Relaxed crystal structures

TmAl3(BO3)4 (R32), relaxed in r2SCAN:
{"group": "R32", "cell": {"a": 9.256, "c": 7.187}, "sites": [["Tm", "3a", 0, 0, 0], ["Al", "9d", 0.4444, 0, 0], ["B", "3b", 0, 0, 0.5], ["B", "9e", 0.5562, 0, 0.5], ["O", "9e", 0.1489, 0, 0.5], ["O", "9e", 0.408, 0, 0.5], ["O", "18f", 0.0327, 0.8172, 0.1861]]}

Rb3Nb3O6(BO3)2 (P31m), relaxed in PBEsol:
{"group": "P31m", "cell": {"a": 8.845, "c": 3.981}, "sites": [["Rb", "3c", 0.5965, 0, 0.515], ["Nb", "3c", 0.2455, 0, 0.0374], ["B", "2b", "1/3", "2/3", 0.0012], ["O", "3c", 0.8255, 0, 0.0054], ["O", "6d", 0.5004, 0.1914, 0.0011], ["O", "3c", 0.2611, 0, 0.5007]]}

RbNbB2O6 (Cm), relaxed in r2SCAN:
{"group": "Cm", "cell": {"a": 9.767, "b": 7.504, "c": 3.955, "beta": 98.44}, "sites": [["Rb", "2a", 0.607, 0, 0.503], ["Nb", "2a", 0.0015, 0, -0.0038], ["B", "4b", 0.2886, 0.1648, 0.9459], ["O", "2a", 0.003, 0, 0.4502], ["O", "2a", 0.3547, 0, 0.9375], ["O", "4b", 0.1561, 0.181, 0.0017], ["O", "4b", 0.3643, 0.3101, 0.8901]]}

RbNbB2O6 (Cc), relaxed in r2SCAN:
{"group": "Cc", "cell": {"a": 11.772, "b": 7.373, "c": 7.79, "beta": 124.78}, "sites": [["Rb", "4a", 0, 0.0023, 0], ["Nb", "4a", 0.1058, 0.483, 0.8604], ["B", "4a", 0.3092, 0.1469, 0.0133], ["B", "4a", 0.3259, 0.1832, 0.5768], ["O", "4a", 0.1061, 0.441, 0.0876], ["O", "4a", 0.2234, 0.2814, 0.8859], ["O", "4a", 0.2512, 0.0263, 0.4735], ["O", "4a", 0.2597, 0.3435, 0.5039], ["O", "4a", 0.4425, 0.1801, 0.1676], ["O", "4a", 0.4601, 0.1784, 0.7414]]}

RbVB2O6 (Cc), relaxed in r2SCAN:
{"group": "Cc", "cell": {"a": 11.709, "b": 7.047, "c": 8.292, "beta": 129.29}, "sites": [["Rb", "4a", 0, 0.0025, 0], ["V", "4a", 0.1182, 0.469, 0.8974], ["B", "4a", 0.3161, 0.1536, 0.0222], ["B", "4a", 0.3353, 0.1835, 0.5947], ["O", "4a", 0.1252, 0.4022, 0.0872], ["O", "4a", 0.2305, 0.2969, 0.8856], ["O", "4a", 0.2521, 0.0256, 0.476], ["O", "4a", 0.2718, 0.3566, 0.5347], ["O", "4a", 0.4564, 0.1877, 0.189], ["O", "4a", 0.4796, 0.1676, 0.7672]]}

RbVB2O6 (Cc), relaxed in LDA:
{"group": "Cc", "cell": {"a": 11.137, "b": 7.025, "c": 7.713, "beta": 126.21}, "sites": [["Rb", "4a", 0, 0.005, 0], ["V", "4a", 0.1162, 0.4724, 0.895], ["B", "4a", 0.3167, 0.1541, 0.02], ["B", "4a", 0.3327, 0.1823, 0.5945], ["O", "4a", 0.119, 0.4092, 0.0962], ["O", "4a", 0.2323, 0.2985, 0.8835], ["O", "4a", 0.2515, 0.0248, 0.4716], ["O", "4a", 0.2688, 0.3551, 0.5314], ["O", "4a", 0.4564, 0.1868, 0.1899], ["O", "4a", 0.4747, 0.1668, 0.7726]]}

CsVB2O6 (Cc), relaxed in r2SCAN:
{"group": "Cc", "cell": {"a": 12.398, "b": 7.148, "c": 8.858, "beta": 132.27}, "sites": [["Cs", "4a", 0, 0.0067, 0], ["V", "4a", 0.1202, 0.4762, 0.9001], ["B", "4a", 0.3198, 0.1574, 0.0351], ["B", "4a", 0.335, 0.1779, 0.5905], ["O", "4a", 0.1277, 0.4231, 0.0816], ["O", "4a", 0.2349, 0.3043, 0.9105], ["O", "4a", 0.2539, 0.0174, 0.4839], ["O", "4a", 0.2667, 0.3452, 0.5278], ["O", "4a", 0.4622, 0.1832, 0.1961], ["O", "4a", 0.481, 0.1695, 0.7532]]}

Rb3V3O6(BO3)2 (P31m), relaxed in r2SCAN:
{"group": "P31m", "cell": {"a": 8.3, "c": 4.57}, "sites": [["Rb", "3c", 0.6017, 0, 0.51], ["V", "3c", 0.241, 0, 0.0572], ["B", "2b", "1/3", "2/3", -0.0305], ["O", "3c", 0.8258, 0, -0.017], ["O", "6d", 0.4911, 0.1822, -0.0363], ["O", "3c", 0.2497, 0, 0.4093]]}

RbVB2O6 (Pna21), relaxed in r2SCAN:
{"group": "Pna2_1", "cell": {"a": 8.374, "b": 7.051, "c": 8.959}, "sites": [["Rb", "4a", 0.5093, 0.2555, 0.605], ["V", "4a", 0.157, 0.2289, 0.9946], ["B", "4a", 0.227, 0.4131, 0.2864], ["B", "4a", 0.2884, 0.0758, 0.2846], ["O", "4a", 0.9772, 0.1534, -0.0085], ["O", "4a", 0.1611, 0.4052, 0.1488], ["O", "4a", 0.2424, 0.0557, 0.1409], ["O", "4a", 0.2783, 0.2499, 0.3591], ["O", "4a", 0.2414, 0.5839, 0.3527], ["O", "4a", 0.3534, 0.9289, 0.3621]]}

RbVB2O6 (P21/c), relaxed in r2SCAN:
{"group": "P2_1/c", "cell": {"a": 9.952, "b": 8.228, "c": 7.671, "beta": 100.93}, "sites": [["Rb", "4e", 0.3486, 0.891, 0.3157], ["V", "4e", 0.3225, 0.4062, 0.3263], ["B", "4e", 0.1019, 0.5901, 0.3651], ["B", "4e", 0.049, 0.3324, 0.2026], ["O", "4e", 0.0154, 0.4856, 0.2568], ["O", "4e", 0.2293, 0.5448, 0.449], ["O", "4e", 0.1779, 0.274, 0.2311], ["O", "4e", 0.4494, 0.3092, 0.4455], ["O", "4e", 0.3749, 0.5104, 0.1717], ["O", "4e", 0.0624, 0.7467, 0.3858]]}
